Relaxed crystal structures

RbFe2F6 (Pnma), relaxed in r2SCAN:
{"group": "Pnma", "cell": {"a": 6.979, "b": 7.424, "c": 10.098}, "sites": [["Rb", "4c", 1.0017, 0.25, 0.6259], ["Fe", "4a", 0, 0, 0], ["Fe", "4c", 0.2005, 0.25, 0.2699], ["F", "4c", 0.9325, 0.25, 0.3419], ["F", "4c", 0.0684, 0.25, 0.9514], ["F", "8d", 0.132, 0.0238, 0.1738], ["F", "8d", 0.7588, 0.0729, 0.0819]]}

RbFeF3 (I4/mcm), relaxed in r2SCAN:
{"group": "I4/mcm", "cell": {"a": 5.846, "c": 8.449}, "sites": [["Rb", "4a", 0, 0, 0.25], ["Fe", "4d", 0, 0.5, 0], ["F", "4b", 0, 0.5, 0.25], ["F", "8h", 0.2401, 0.7401, 0]]}

Rb2ZnFe2S4 (P42/nnm), relaxed in r2SCAN:
{"group": "P4_2/nnm", "origin": 1, "cell": {"a": 5.641, "c": 13.313}, "sites": [["Rb", "4f", 0.75, 0.75, 0.75], ["Zn", "2a", 0, 0, 0], ["Fe", "4c", 0, 0.5, 0], ["S", "8m", 0.2477, 0.2477, 0.0951]]}

RbFeCl3 (I4/mcm), relaxed in r2SCAN:
{"group": "I4/mcm", "cell": {"a": 6.978, "c": 9.992}, "sites": [["Rb", "4a", 0, 0, 0.25], ["Fe", "4d", 0, 0.5, 0], ["Cl", "4b", 0, 0.5, 0.25], ["Cl", "8h", 0.2428, 0.7428, 0]]}

RbFeBrCl2 (I4/mcm), relaxed in r2SCAN:
{"group": "I4/mcm", "cell": {"a": 6.997, "c": 10.612}, "sites": [["Rb", "4a", 0, 0, 0.25], ["Fe", "4d", 0, 0.5, 0], ["Br", "4b", 0, 0.5, 0.25], ["Cl", "8h", 0.2405, 0.7405, 0]]}

RbFeBrCl2 (Ibam), relaxed in r2SCAN:
{"group": "Ibam", "cell": {"a": 6.991, "b": 6.94, "c": 10.677}, "sites": [["Rb", "4a", 0, 0, 0.25], ["Fe", "4d", 0, 0.5, 0], ["Br", "4b", 0, 0.5, 0.25], ["Cl", "8j", 0.213, 0.7675, 0]]}
